Relaxed crystal structures

Al3BN4 (Cm), relaxed in r2SCAN+rVV10:
{"group": "Cm", "cell": {"a": 10.825, "b": 2.988, "c": 5.165, "beta": 117.64}, "sites": [["Al", "2a", 0, 0, 0], ["Al", "2a", 0.2392, 0, 0.5792], ["Al", "2a", 0.4838, 0, 0.4782], ["B", "2a", 0.7333, 0, 0.0496], ["N", "2a", 0.0495, 0, 0.3858], ["N", "2a", 0.2868, 0, 0.2624], ["N", "2a", 0.5669, 0, 0.8904], ["N", "2a", 0.8, 0, 0.8283]]}

Al2GeSe (P-4m2), relaxed in r2SCAN+rVV10:
{"group": "P-4m2", "cell": {"a": 4.11, "c": 5.575}, "sites": [["Al", "2g", 0, 0.5, 0.2275], ["Ge", "1a", 0, 0, 0], ["Se", "1c", 0.5, 0.5, 0.5]]}
